Relaxed point defects in CaNaWScO6 (P21)

Each is one defect in a periodic cell, named by the atoms that it adds and removes. Nearby atoms may have rearranged, and its site needn't be the most stable one. Unless it was free, the lattice is the bulk crystal's, which may come from another functional.

One O vacancy (Ca8Na8O47Sc8W8, net moment 2 μB), relaxed in r2SCAN+U:
79
Lattice="-10.8987 0 0.0065 -5.431 5.5577 -7.817 -10.8621 0 -15.6341" pbc="T T T"
O -23.528 2.943 -19.633
O -18.056 2.888 -19.64
Na -23.086 5.429 -19.513
Na -17.599 5.375 -19.548
O -21.374 3.984 -17.89
O -15.945 3.963 -17.847
Sc -17.647 2.835 -17.582
Sc -23.094 2.85 -17.559
O -19.3 1.543 -17.193
O -13.856 1.555 -17.207
O -18.857 4.466 -17.186
O -13.42 4.461 -17.171
Ca -20.297 3.047 -15.679
O -20.857 5.413 -15.67
O -15.448 5.458 -15.698
Ca -17.725 0.301 -15.626
Ca -12.249 0.321 -15.604
O -17.226 2.689 -15.551
O -11.693 2.721 -15.569
Ca -14.899 3.085 -15.636
O -13.753 1.639 -14.199
O -19.191 1.657 -14.092
O -13.406 4.368 -14.116
O -18.854 4.294 -14.049
Sc -14.921 0.077 -13.667
Sc -9.524 0.057 -13.645
W -17.677 2.79 -13.599
W -12.255 2.809 -13.62
O -16.659 1.198 -13.386
O -11.161 1.166 -13.37
O -16.177 3.882 -13.4
O -18.152 2.893 -11.806
O -12.385 3.16 -11.822
Na -9.586 2.56 -11.66
Na -14.929 2.718 -11.718
Na -17.665 5.405 -11.695
Na -12.269 5.544 -11.663
O -9.062 0.133 -11.596
O -14.487 0.21 -11.607
O -16.521 1.068 -9.996
O -11.082 1.073 -10.035
O -15.965 3.955 -10.033
O -10.451 3.929 -9.946
W -14.969 0.044 -9.82
W -9.534 0.036 -9.799
Sc -6.786 2.824 -9.763
Sc -12.193 2.848 -9.736
O -13.428 4.459 -9.364
O -13.87 1.565 -9.343
O -8.437 1.554 -9.342
O -7.943 4.485 -9.347
O -15.419 5.432 -7.87
O -9.974 5.443 -7.855
Ca -12.3 0.285 -7.792
Ca -6.845 0.25 -7.779
Ca -14.897 3.091 -7.806
Ca -9.442 3.08 -7.798
O -6.314 2.64 -7.746
O -11.75 2.659 -7.732
O -13.779 1.702 -6.262
O -13.289 4.327 -6.269
O -8.331 1.697 -6.245
O -7.843 4.323 -6.248
Sc -9.521 0.047 -5.855
Sc -14.914 0.164 -5.872
W -12.178 2.841 -5.785
W -6.764 2.793 -5.818
O -5.808 1.124 -5.6
O -11.273 1.186 -5.578
O -10.634 3.848 -5.584
O -5.195 3.802 -5.614
Na -9.516 2.61 -3.892
Na -4.074 2.659 -3.863
O -9.131 0.138 -3.789
O -3.71 0.078 -3.808
O -11.098 1.075 -2.168
O -5.642 1.059 -2.155
W -9.561 0.023 -1.983
W -4.086 0.022 -1.973
